Relaxed structures: monolayer Sb2Te3 on Al(111)

The learned potential PET-MAD placed the sheet on the contact. DFT then relaxed the sheet and the contact's outer planes.

The sheet on a slab of the contact (Al36Sb8Te12), relaxed in r2SCAN+rVV10:
56
Lattice="8.5266 0 0 -4.2633 7.3843 0 0 0 31.1824" pbc="T T F"
Al 0 0 7.054
Al 2.842 0 7.054
Al 5.684 0 7.054
Al -1.421 2.461 7.054
Al 1.421 2.461 7.054
Al 4.263 2.461 7.054
Al -2.842 4.923 7.054
Al 0 4.923 7.054
Al 2.842 4.923 7.054
Al 1.421 0.821 9.338
Al 4.263 0.821 9.338
Al 7.106 0.821 9.338
Al 0 3.282 9.338
Al 2.842 3.282 9.338
Al 5.684 3.282 9.338
Al -1.421 5.743 9.338
Al 1.421 5.743 9.338
Al 4.263 5.743 9.338
Al 0 1.641 11.582
Al 2.842 1.641 11.582
Al 5.684 1.641 11.582
Al -1.421 4.102 11.582
Al 1.421 4.102 11.582
Al 4.263 4.102 11.582
Al -2.842 6.564 11.582
Al 0 6.564 11.582
Al 2.842 6.564 11.582
Al 0 0.001 13.837
Al 4.263 2.461 13.833
Al -1.416 2.474 13.88
Al 1.416 2.474 13.88
Al -2.83 4.922 13.881
Al 0 4.923 13.901
Al 2.83 4.921 13.881
Al -1.414 7.375 13.88
Al 1.414 7.375 13.879
Te 2.146 1.266 16.576
Te 6.402 1.265 16.576
Te 4.273 4.955 16.575
Te 0.01 4.957 16.795
Sb 4.275 2.5 18.325
Sb 0.009 2.474 18.487
Sb -2.141 6.197 18.495
Sb 2.161 6.197 18.501
Te 4.274 0.039 20.405
Te -2.124 3.726 20.403
Te 2.145 3.726 20.404
Te 0.011 0.036 20.469
Sb 0.011 4.959 22.348
Sb 6.407 1.265 22.448
Sb 4.274 4.96 22.444
Sb 2.141 1.265 22.452
Te 0.011 2.501 24.115
Te 4.275 2.498 24.142
Te -2.118 6.188 24.114
Te 2.14 6.188 24.113

The sheet on a slab of the contact (Al45Sb8Te12), relaxed in r2SCAN+rVV10:
65
Lattice="8.5266 0 0 -4.2633 7.3843 0 0 0 33.4777" pbc="T T F"
Al 0 1.641 7
Al 2.842 1.641 7
Al 5.684 1.641 7
Al -1.421 4.102 7
Al 1.421 4.102 7
Al 4.263 4.102 7
Al -2.842 6.564 7
Al 0 6.564 7
Al 2.842 6.564 7
Al 0 0 9.317
Al 2.842 0 9.317
Al 5.684 0 9.317
Al -1.421 2.461 9.317
Al 1.421 2.461 9.317
Al 4.263 2.461 9.317
Al -2.842 4.923 9.317
Al 0 4.923 9.317
Al 2.842 4.923 9.317
Al 1.421 0.821 11.586
Al 4.263 0.821 11.586
Al 7.106 0.821 11.586
Al 0 3.282 11.586
Al 2.842 3.282 11.586
Al 5.684 3.282 11.586
Al -1.421 5.743 11.586
Al 1.421 5.743 11.586
Al 4.263 5.743 11.586
Al 0 1.641 13.859
Al 2.842 1.641 13.859
Al 5.684 1.641 13.859
Al -1.421 4.102 13.859
Al 1.421 4.102 13.859
Al 4.263 4.102 13.859
Al -2.842 6.564 13.859
Al 0 6.564 13.859
Al 2.842 6.564 13.859
Al 0 0.001 16.137
Al 4.262 2.462 16.144
Al -1.417 2.474 16.192
Al 1.414 2.474 16.191
Al -2.831 4.922 16.192
Al -0.001 4.923 16.213
Al 2.829 4.923 16.191
Al -1.415 7.374 16.19
Al 1.414 7.375 16.19
Te 2.142 1.262 18.926
Te 6.401 1.262 18.927
Te 4.271 4.951 18.929
Te 0.008 4.953 19.133
Sb 4.272 2.494 20.677
Sb 0.007 2.47 20.826
Sb -2.142 6.193 20.834
Sb 2.157 6.193 20.837
Te 4.271 0.035 22.746
Te -2.127 3.721 22.743
Te 2.143 3.721 22.744
Te 0.008 0.032 22.811
Sb 0.008 4.955 24.692
Sb 2.137 1.261 24.795
Sb 6.406 1.261 24.793
Sb 4.272 4.957 24.788
Te 0.008 2.498 26.457
Te 4.271 2.494 26.488
Te -2.119 6.182 26.456
Te 2.135 6.182 26.455
